Relaxed surfaces of SrRbRu3RhAs4 (Pmm2)

Miller indices refer to the conventional cell with roughly a = 4.1 Å, b = 4.1 Å, c = 12.4 Å. A slab's termination, or an adsorbate's site, needn't be the most stable one. Unless it was free, the lattice is the bulk crystal's, which may come from another functional.

A (001) slab (8 As, 2 Rb, 2 Rh, 6 Ru and 2 Sr atoms), relaxed in r2SCAN with the first 6 atoms held:
20
Lattice="5.7922 0 0 0.0064 5.7922 0 0 0 28.7325" pbc="T T F"
As 2.896 0 12.637
As 0.003 2.896 12.637
Sr 0 0 14.28
Sr 2.899 2.896 14.28
As 2.896 0 16.041
As 0.003 2.896 16.041
Rb 0.003 2.896 8.274
As 0 0 10.082
As 2.899 2.896 10.082
Ru 1.453 1.444 11.38
Ru 4.342 1.444 11.381
Ru 1.457 4.348 11.381
Ru 4.345 4.348 11.38
Rh 1.448 1.449 17.31
Ru 4.348 1.45 17.315
Ru 1.451 4.342 17.315
Rh 4.35 4.343 17.31
As 0 0 18.635
As 2.899 2.896 18.635
Rb 2.896 0 20.436

A (101) slab (12 As, 3 Rb, 3 Rh, 9 Ru and 3 Sr atoms), relaxed in r2SCAN with the first 10 atoms held:
30
Lattice="4.0934 0 0 0 13.4709 0 0 0 26.5759" pbc="T T F"
As 2.047 13.218 11.854
As 0 6.926 11.996
Rh 0 0.96 12.241
Ru 2.047 8.156 12.388
Rb 2.047 4.264 13.296
Sr 0 10.918 13.27
Ru 2.047 0.339 14.194
Ru 0 7.531 14.34
As 0 1.588 14.592
As 2.047 8.729 14.722
As 2.047 0.921 7.979
As 0 8.49 8.052
Rh 0 1.994 8.472
Ru 2.047 9.521 8.562
Rb 2.047 5.579 9.167
Sr 0 12.239 9.218
Ru 2.047 1.562 10.317
Ru 0 8.8 10.426
As 0 2.854 10.691
As 2.047 10.007 10.876
As 2.047 11.899 15.612
As 0 5.686 15.925
Rh 0 13.115 16.092
Ru 2.047 6.943 16.326
Sr 0 9.596 17.336
Rb 2.047 2.843 17.454
Ru 2.047 12.362 17.908
Ru 0 6.374 18.204
As 0 13.331 18.544
As 2.047 7.452 18.667

A (011) slab (12 As, 3 Rb, 3 Rh, 9 Ru and 3 Sr atoms), relaxed in r2SCAN with the first 10 atoms held:
30
Lattice="4.0979 0 0 0 13.4696 0 0 0 26.5652" pbc="T T F"
As 2.049 0.249 11.85
As 0 6.54 11.991
Ru 0 12.503 12.237
Ru 2.049 5.311 12.383
Sr 0 2.548 13.265
Rb 2.049 9.201 13.291
Rh 2.049 13.128 14.187
Ru 0 5.932 14.334
As 0 11.876 14.586
As 2.049 4.735 14.715
As 2.049 12.449 7.934
As 0 4.932 8.056
Ru 0 11.386 8.481
Ru 2.049 3.907 8.576
Rb 2.049 7.847 9.135
Sr 0 1.172 9.21
Rh 2.049 11.886 10.315
Ru 0 4.65 10.435
As 0 10.612 10.723
As 2.049 3.445 10.89
As 2.049 1.597 15.566
As 0 7.76 15.945
Ru 0 0.371 16.051
Ru 2.049 6.498 16.333
Sr 0 3.8 17.35
Rb 2.049 10.618 17.441
Rh 2.049 1.109 17.856
Ru 0 7.032 18.214
As 0 0.132 18.46
As 2.049 5.946 18.663

A (112) slab (16 As, 4 Rb, 4 Rh, 12 Ru and 4 Sr atoms), relaxed in r2SCAN with the first 18 atoms held:
40
Lattice="5.7922 0 0 0.0064 14.0791 0 0 0 25.5862" pbc="T T F"
As 2.896 10.141 10.765
Rh 1.443 0.92 11.369
Ru 4.339 0.922 11.37
Sr 5.792 11.639 11.441
Rb 5.789 4.678 11.476
Ru 1.446 8.401 11.568
Ru 4.343 8.4 11.568
As 2.896 13.243 12.165
As 2.893 6.629 12.357
As 5.786 1.522 13.229
As 5.789 8.95 13.405
Ru 1.446 13.81 14.01
Rh 4.343 13.808 14.009
Rb 2.89 3.486 14.116
Sr 2.893 10.447 14.081
Ru 1.443 7.208 14.207
Ru 4.339 7.209 14.208
As 5.789 12.052 14.805
As 0.081 3.552 7.976
As 0.007 11.143 8.062
Rb 2.937 5.823 8.359
Sr 2.905 12.837 8.656
Rh 4.281 2.022 8.806
Ru 1.535 1.995 8.852
Ru 1.537 9.592 8.935
Ru 4.265 9.598 8.938
As 5.781 0.275 9.51
As 5.794 7.863 9.679
As 2.914 2.765 10.627
As 5.787 5.367 14.86
As 2.864 0.259 15.912
As 2.895 7.764 16.064
Ru 4.333 12.551 16.546
Rh 1.453 12.497 16.57
Ru 1.283 6.077 16.775
Ru 4.506 6.079 16.777
Sr 0.021 9.281 16.841
Rb 5.79 2.285 17.245
As 2.964 10.886 17.418
As 2.895 4.609 17.655

A (113) slab (20 As, 5 Rb, 5 Rh, 15 Ru and 5 Sr atoms), relaxed in r2SCAN with the first 17 atoms held:
50
Lattice="5.7922 0 0 -2.8865 15.4971 0 0 0 27.6303" pbc="T T F"
Rh -1.45 12.274 12.001
Ru 1.446 12.276 12.002
As -0.003 10.408 12.486
Rb -0.01 0.461 12.746
As 2.89 5.966 12.976
Ru 1.44 4.114 13.471
Ru 4.336 4.113 13.47
As 2.887 2.234 13.946
Sr -0.006 7.327 13.897
As 2.893 12.55 13.936
Ru -1.453 10.652 14.4
Rh 1.443 10.65 14.399
As 2.89 8.784 14.884
Rb -0.003 14.334 15.144
As -0.01 4.343 15.374
Ru 1.437 2.489 15.868
Ru 4.333 2.491 15.869
Rb 0.004 4.197 7.884
As 2.9 9.267 8.189
Ru -1.336 7.626 8.864
Ru 1.341 7.631 8.864
Sr 0.003 10.835 8.985
As 0.075 0.107 9.126
As 2.895 5.737 9.094
Rh 1.418 13.919 9.713
Ru -1.388 13.886 9.751
As 2.89 12.057 10.05
Rb 2.919 2.06 10.321
As 0 7.69 10.828
Ru 1.452 5.788 11.044
Ru 4.333 5.791 11.046
As -0.005 3.917 11.535
Sr 2.893 9.021 11.498
As 0.022 14.232 11.619
As -0.011 0.557 16.201
Sr 2.892 5.686 16.263
As -0.015 10.889 16.343
Rh -1.475 9.003 16.797
Ru 1.43 8.997 16.792
As -0.016 7.074 17.008
As 2.892 2.677 17.788
Rb 2.897 12.603 18.099
Ru 1.278 0.902 18.208
Ru 4.503 0.904 18.213
As 2.858 8.984 18.738
Sr 0.019 3.936 18.816
As 0.004 14.81 18.846
Rh 1.425 7.028 18.873
Ru 4.355 7.096 18.889
As 2.957 5.321 19.489

A (012) slab (12 As, 3 Rb, 3 Rh, 9 Ru and 3 Sr atoms), relaxed in r2SCAN with the first 12 atoms held:
30
Lattice="4.0979 0 0 0 15.2216 0 0 0 25.8972" pbc="T T F"
As 2.049 6.942 11.045
As 0 10.19 11.401
Rh 2.049 1.899 11.835
Rb 2.049 13.096 11.975
Ru 2.049 9.103 12.094
As 0 0.792 12.541
As 2.049 4.073 12.876
Ru 0 2.998 13.562
Sr 0 6.658 13.654
Ru 0 10.203 13.821
As 2.049 9.144 14.496
As 0 12.392 14.852
As 0 7.717 7.941
Rb 2.049 10.75 8.487
Rh 2.049 14.887 8.59
Ru 2.049 6.843 8.692
As 0 13.873 9.088
As 2.049 1.909 9.393
Sr 0 4.382 10.091
Ru 0 0.803 10.158
Ru 0 7.998 10.325
Rh 2.049 4.244 15.229
Rb 2.049 0.202 15.634
Ru 2.049 11.296 15.572
As 0 3.182 15.967
As 2.049 6.512 16.645
Ru 0 5.484 16.659
Sr 0 9.077 17.034
Ru 0 12.307 17.236
As 2.049 11.366 17.973

A (102) slab (12 As, 3 Rb, 3 Rh, 9 Ru and 3 Sr atoms), relaxed in r2SCAN with the first 12 atoms held:
30
Lattice="4.0934 0 0 0 15.2265 0 0 0 25.905" pbc="T T F"
As 2.047 8.274 11.048
As 0 5.025 11.404
Ru 2.047 13.32 11.839
Rb 2.047 2.118 11.978
Ru 2.047 6.113 12.098
As 0 14.425 12.545
As 2.047 11.143 12.88
Rh 0 12.215 13.565
Sr 0 8.556 13.659
Ru 0 5.009 13.825
As 2.047 6.069 14.501
As 0 2.819 14.857
As 0 7.525 7.94
Rb 2.047 4.506 8.472
Ru 2.047 0.305 8.572
Ru 2.047 8.393 8.698
As 0 1.359 8.951
As 2.047 13.314 9.412
Sr 0 10.852 10.099
Rh 0 14.419 10.149
Ru 0 7.224 10.326
Ru 2.047 10.951 15.247
Ru 2.047 3.929 15.577
Rb 2.047 15.026 15.637
As 0 12.024 16.003
As 2.047 8.744 16.409
Rh 0 9.756 16.735
Sr 0 6.165 17.035
Ru 0 2.925 17.244
As 2.047 3.887 17.98

A (103) slab (16 As, 4 Rb, 4 Rh, 12 Ru and 4 Sr atoms), relaxed in r2SCAN with the first 18 atoms held:
40
Lattice="4.0934 0 0 0 17.7711 0 0 0 26.5901" pbc="T T F"
Ru 0 8.544 11.241
As 2.047 14.744 11.506
As 0 0.259 11.816
Rb 2.047 3.232 11.828
As 0 6.195 11.829
Sr 0 12.056 11.768
As 2.047 9.452 12.111
Rh 0 15.664 12.387
Ru 2.047 7.128 12.722
Ru 2.047 14.248 13.868
Ru 0 5.709 14.2
As 2.047 11.909 14.466
Sr 0 9.221 14.727
Rb 2.047 0.397 14.787
As 0 3.361 14.788
As 0 15.195 14.775
As 2.047 6.617 15.07
Rh 0 12.829 15.346
Ru 2.047 2.075 8.115
Ru 0 11.554 8.437
As 2.047 17.509 8.529
As 0 3.039 8.692
Rb 2.047 6.226 8.861
As 0 9.218 8.922
As 2.047 12.495 8.998
Sr 0 15.073 8.978
Rh 0 0.689 9.464
Ru 2.047 10.163 9.819
Ru 2.047 17.079 10.933
Ru 2.047 4.299 15.699
Ru 2.047 11.272 16.757
Ru 0 2.856 17.139
As 2.047 8.872 17.464
Sr 0 6.239 17.577
As 0 12.174 17.711
Rb 2.047 15.17 17.743
As 0 0.567 17.857
Rh 0 9.807 17.973
As 2.047 3.814 18.095
Ru 2.047 1.475 18.556
